Relaxed crystal structures

Ca2InN (P63/mmc), relaxed in r2SCAN+rVV10:
{"group": "P6_3/mmc", "cell": {"a": 3.51, "c": 16.997}, "sites": [["Ca", "4f", "1/3", "2/3", 0.0739], ["In", "2d", "1/3", "2/3", 0.75], ["N", "2a", 0, 0, 0]]}

Sr2InN (Cmcm), relaxed in r2SCAN+rVV10:
{"group": "Cmcm", "cell": {"a": 3.689, "b": 21.147, "c": 5.257}, "sites": [["Sr", "4c", 0, 0.717, 0.25], ["Sr", "4c", 0, 0.8834, 0.25], ["In", "4c", 0, 0.5355, 0.25], ["N", "4c", 0, 0.302, 0.25]]}

Ba2InN (P21/m), relaxed in r2SCAN+rVV10:
{"group": "P2_1/m", "cell": {"a": 7.603, "b": 5.371, "c": 11.616, "beta": 103.31}, "sites": [["Ba", "2e", 0.0725, 0.25, 0.2197], ["Ba", "2e", 0.1738, 0.25, 0.5681], ["Ba", "2e", 0.5818, 0.25, 0.2366], ["Ba", "2e", 0.6746, 0.25, 0.5736], ["In", "2e", 0.2709, 0.25, 0.9362], ["In", "2e", 0.6824, 0.25, 0.9326], ["N", "2e", 0.3997, 0.25, 0.3967], ["N", "2e", 0.9066, 0.25, 0.3909]]}

Ba2InN (Pm), no spin, relaxed in r2SCAN+rVV10:
{"group": "Pm", "cell": {"a": 8.087, "b": 5.465, "c": 11.439, "beta": 106.35}, "sites": [["Ba", "1a", 0.066, 0, 0.203], ["Ba", "1a", 0.1112, 0, 0.6232], ["Ba", "1a", 0.5692, 0, 0.2514], ["Ba", "1a", 0.6046, 0, 0.6195], ["In", "1a", 0.2697, 0, 0.9589], ["In", "1a", 0.6576, 0, 0.9556], ["N", "1a", 0.3691, 0, 0.3875], ["N", "1a", 0.2676, 0, 0.4573], ["Ba", "1b", 0.9213, 0.5, 0.8294], ["Ba", "1b", 0.7911, 0.5, 0.4744], ["Ba", "1b", 0.4025, 0.5, 0.7882], ["Ba", "1b", 0.303, 0.5, 0.4393], ["In", "1b", 0.7206, 0.5, 0.1037], ["In", "1b", 0.3332, 0.5, 0.0994], ["N", "1b", 0.5804, 0.5, 0.6198], ["N", "1b", 0.0578, 0.5, 0.646]]}

Ba3In2N2 (Cmcm), relaxed in r2SCAN+rVV10:
{"group": "Cmcm", "cell": {"a": 20.14, "b": 4.861, "c": 8.308}, "sites": [["Ba", "4c", 0, 0.0246, 0.25], ["Ba", "8e", 0.3669, 0, 0], ["In", "8g", 0.209, 0.0041, 0.25], ["N", "8f", 0, 0.3962, 0.5463]]}

Sr2InN (Pm), relaxed in r2SCAN+rVV10:
{"group": "Pm", "cell": {"a": 7.707, "b": 5.234, "c": 10.818, "beta": 105.12}, "sites": [["Sr", "1a", 0.066, 0, 0.203], ["Sr", "1a", 0.0986, 0, 0.6062], ["Sr", "1a", 0.5556, 0, 0.2294], ["Sr", "1a", 0.5817, 0, 0.6014], ["In", "1a", 0.2498, 0, 0.9391], ["In", "1a", 0.6825, 0, 0.942], ["N", "1a", 0.3664, 0, 0.3698], ["N", "1a", 0.2578, 0, 0.4465], ["Sr", "1b", 0.9146, 0.5, 0.7996], ["Sr", "1b", 0.8064, 0.5, 0.4609], ["Sr", "1b", 0.4105, 0.5, 0.7813], ["Sr", "1b", 0.3064, 0.5, 0.4397], ["In", "1b", 0.7381, 0.5, 0.0999], ["In", "1b", 0.3109, 0.5, 0.0899], ["N", "1b", 0.609, 0.5, 0.6153], ["N", "1b", 0.0937, 0.5, 0.6253]]}

Sr2InN (Pmma), relaxed in r2SCAN+rVV10:
{"group": "Pmma", "cell": {"a": 17.449, "b": 3.807, "c": 6.549}, "sites": [["Sr", "4i", 0.0804, 0, 0.334], ["Sr", "4j", 0.0762, 0.5, 0.8307], ["In", "2e", 0.25, 0, 0.8529], ["In", "2f", 0.25, 0.5, 0.4954], ["N", "2a", 0, 0, 0], ["N", "2d", 0, 0.5, 0.5]]}
